Relaxed structures: Cr(110) on ZrO2(−111) (baddeleyite structure)

The metal film is strained to fit the substrate, and the learned potential PET-MAD placed it. DFT then relaxed the substrate's upper half and the film's two nearest planes, with the rest of the film rigid.

The substrate's slab alone (48 O and 24 Zr atoms), relaxed in r2SCAN+rVV10:
72
Lattice="3.2547 6.5657 0 -10.2545 6.5657 0 0 0 27.0826" pbc="T T F"
O -8.527 8.138 5.5
O -1.772 8.137 5.5
O -2.052 2.448 5.938
O -5.552 9.013 5.938
O -3.531 5.801 6.017
O -7.031 12.367 6.017
Zr -0.043 1.498 6.373
O 0.113 3.634 6.358
Zr -3.543 8.064 6.373
O -3.386 10.199 6.358
Zr -1.899 4.407 6.643
Zr -5.399 10.973 6.643
O -7.284 6 6.698
O -0.53 6 6.698
Zr -5.319 5.115 6.913
Zr 1.436 5.115 6.913
Zr -7.156 8.067 6.938
Zr -0.401 8.067 6.938
O -3.859 3.671 7.44
O -7.359 10.236 7.44
O -5.155 7.091 7.634
O 1.6 7.091 7.634
O -9.124 8.016 7.989
O -2.369 8.015 7.989
O -1.653 4.09 8.623
O -5.153 10.656 8.623
O -5.605 4.805 9.001
O 1.15 4.805 9.001
O -6.884 8.273 9.226
O -0.13 8.273 9.226
Zr -3.63 3.917 9.546
Zr -7.13 10.483 9.546
O -3.412 5.962 9.634
O -6.912 12.528 9.634
Zr -5.38 6.855 9.808
Zr 1.375 6.855 9.808
Zr -8.865 7.52 9.969
Zr -2.111 7.52 9.969
O -0.58 1.872 10.137
O -4.08 8.438 10.137
Zr -0.378 3.922 10.245
Zr -3.878 10.488 10.245
O -7.337 6.104 10.552
O -0.582 6.104 10.552
O -8.641 9.578 10.78
O -1.886 9.578 10.78
O -2.342 3.739 11.163
O -5.842 10.305 11.163
O -5.114 6.373 11.793
O 1.641 6.373 11.793
O -9.08 7.288 12.14
O -2.325 7.287 12.14
O -0.132 4.152 12.352
O -3.632 10.717 12.352
Zr 1.335 2.703 12.861
Zr -7.079 6.318 12.851
Zr -0.324 6.318 12.851
Zr -2.165 9.269 12.861
Zr -2.088 3.414 13.143
O -6.956 8.385 13.087
O -0.201 8.385 13.087
Zr -5.588 9.98 13.143
O -4.1 4.186 13.422
Zr -3.937 6.323 13.407
Zr 2.817 6.323 13.407
O -7.6 10.751 13.422
O -0.452 2.013 13.759
O -3.951 8.579 13.759
O -1.935 5.374 13.851
O -5.435 11.94 13.851
O -5.71 6.25 14.286
O 1.045 6.25 14.286

The strained film alone (56 Cr atoms), relaxed in r2SCAN+rVV10:
56
Lattice="3.2547 6.5657 0 -10.2545 6.5657 0 0 0 27.0826" pbc="T T F"
Cr 0.424 1.269 16.462
Cr -2.006 2.207 16.462
Cr -4.436 3.145 16.462
Cr -0.111 4.083 16.462
Cr -2.541 5.021 16.462
Cr -4.971 5.959 16.462
Cr 1.784 5.959 16.462
Cr -7.4 6.897 16.462
Cr -0.646 6.897 16.462
Cr -3.076 7.835 16.462
Cr -5.506 8.773 16.462
Cr -7.935 9.711 16.462
Cr -3.611 10.649 16.462
Cr -6.041 11.587 16.462
Cr 0.156 2.676 18.526
Cr -2.274 3.614 18.526
Cr -4.704 4.552 18.526
Cr 2.051 4.552 18.526
Cr -7.133 5.49 18.526
Cr -0.379 5.49 18.526
Cr -9.563 6.428 18.526
Cr -2.809 6.428 18.526
Cr -5.238 7.366 18.526
Cr 1.516 7.366 18.526
Cr -7.668 8.304 18.526
Cr -0.914 8.304 18.526
Cr -3.344 9.242 18.526
Cr -5.774 10.18 18.526
Cr 0.424 1.269 20.597
Cr -2.006 2.207 20.597
Cr -4.436 3.145 20.597
Cr -0.111 4.083 20.597
Cr -2.541 5.021 20.597
Cr -4.971 5.959 20.597
Cr 1.783 5.959 20.597
Cr -7.401 6.897 20.597
Cr -0.647 6.897 20.597
Cr -3.076 7.835 20.597
Cr -5.506 8.773 20.597
Cr -7.936 9.711 20.597
Cr -3.611 10.649 20.597
Cr -6.041 11.586 20.597
Cr 0.156 2.676 22.679
Cr -2.274 3.614 22.68
Cr -4.704 4.552 22.679
Cr 2.051 4.552 22.68
Cr -7.134 5.49 22.68
Cr -0.379 5.49 22.679
Cr -9.563 6.428 22.679
Cr -2.809 6.428 22.68
Cr -5.239 7.366 22.679
Cr 1.516 7.366 22.68
Cr -7.669 8.304 22.68
Cr -0.914 8.304 22.679
Cr -3.344 9.242 22.68
Cr -5.774 10.18 22.679
